Relaxed surfaces of AlNbO4 (P2/c)

Miller indices refer to the conventional cell with roughly a = 4.5 Å, b = 5.5 Å, c = 4.9 Å, beta = 90.5°. A slab's termination, or an adsorbate's site, needn't be the most stable one. Unless it was free, the lattice is the bulk crystal's, which may come from another functional.

A (11-1) slab (8 Al, 8 Nb and 32 O atoms), relaxed in r2SCAN:
48
Lattice="6.7651 0 0 -3.1563 6.3534 0 0 0 25.638" pbc="T T F"
O 4.742 3.107 7.44
O 2.632 1.127 7.778
O 0.535 2.828 7.794
O 5.768 0.673 8.316
Al 0.882 1.1 8.376
Nb -0.588 4.117 8.475
O -2.202 5.553 8.484
Nb 4.136 1.774 8.561
Al 2.804 5.277 9.003
O 0.896 5.237 9.137
O 2.953 3.445 9.401
O -1.118 3.171 9.932
O 1.136 1.45 10.176
O 3.779 1.229 10.508
O 2.786 5.818 10.757
Al 0.915 5.829 11.097
Nb 2.535 2.764 11.176
O -0.937 5.436 11.282
O 1.009 3.9 11.488
Nb 0.735 0.217 11.635
Al -0.852 3.538 11.733
O 4.007 3.568 12.079
O -0.636 1.765 12.265
O 2.009 1.516 12.653
O 1.147 6.155 12.985
O 3.793 5.907 13.373
O -0.85 4.103 13.559
Al 4.008 4.133 13.905
Nb 5.577 1.101 14.003
O 2.148 3.772 14.15
O 4.094 2.235 14.356
Al 2.242 1.842 14.541
Nb 0.622 4.907 14.462
O 0.37 1.853 14.881
O 2.533 0.089 15.13
O 2.02 6.221 15.462
O 4.275 4.501 15.706
O 0.204 4.227 16.237
O 2.26 2.434 16.501
Al 0.352 2.394 16.635
Nb -0.98 5.897 17.077
O 5.359 2.118 17.154
Nb 3.745 3.554 17.163
Al 5.43 0.218 17.262
O 0.545 0.645 17.322
O 2.621 4.844 17.844
O 3.68 0.191 17.86
O -1.586 4.565 18.198

A (011) slab (6 Al, 6 Nb and 24 O atoms), relaxed in r2SCAN:
36
Lattice="4.5415 0 0 0.16 7.3051 0 0 0 25.4354" pbc="T T F"
O 3.392 1.103 7.4
O 1.263 5.859 7.748
Al 4.686 7.2 7.978
O 3.129 3.798 8.143
Nb 2.541 2.09 8.789
O 1.063 0.864 8.988
Nb 2.254 5.171 9.176
O 3.704 6.536 9.301
O 1.257 3.481 9.754
O 3.618 1.828 10.258
Al 0.059 0.155 10.679
O 1.39 6.038 10.738
O 3.473 4.466 10.98
Al 0.169 3.082 11.238
O 1.105 1.418 11.6
O 3.558 7.096 12.005
Nb 2.511 5.303 12.41
O 1.186 3.933 12.57
O 3.675 2.545 12.865
Nb 2.35 1.176 13.025
O 1.464 6.687 13.43
O 3.757 5.06 13.835
Al 0.151 3.396 14.198
O 1.388 2.012 14.455
O 3.472 0.44 14.697
Al 0.261 6.323 14.757
O 1.244 4.651 15.177
O 3.605 2.998 15.682
O 1.317 7.247 16.134
Nb 2.608 1.308 16.26
O 3.799 5.614 16.448
Nb 2.321 4.388 16.647
O 1.733 2.68 17.293
Al 0.336 6.583 17.458
O 3.599 0.619 17.687
O 1.469 5.375 18.036

A (110) slab (6 Al, 6 Nb and 24 O atoms), relaxed in r2SCAN:
36
Lattice="4.867 0 0 -0.1493 7.0926 0 0 0 24.4575" pbc="T T F"
O 1.338 5.078 7.041
O 0.9 1.585 7.079
Al 1.276 3.338 7.652
Nb 0.901 6.85 7.696
O 2.915 2.855 8.112
O 4.134 6.4 8.266
O 0.408 3.652 9.224
O 2.003 0.09 9.283
Nb 3.597 2.774 9.801
Al 3.475 6.454 9.981
O 4.474 1.105 10.104
O 2.768 4.725 10.092
O 1.986 2.345 10.856
O 0.222 5.956 10.872
Al 1.187 0.66 11.02
Nb 1.163 4.319 11.146
O 2.631 6.916 11.642
O 4.439 3.375 11.72
O 0.428 0.812 12.738
O 2.087 4.364 12.816
Nb 3.555 6.961 13.312
Al 3.68 3.528 13.438
O 2.881 1.843 13.602
O 4.496 5.324 13.585
O 0.393 3.083 14.354
O 1.949 6.555 14.366
Al 1.243 4.826 14.477
Nb 1.27 1.414 14.656
O 4.459 0.535 15.234
O 2.864 4.098 15.174
O 0.584 4.88 16.192
O 1.952 1.332 16.346
Al 3.591 0.85 16.806
Nb 3.817 4.43 16.762
O 3.967 2.603 17.379
O 3.38 6.202 17.417
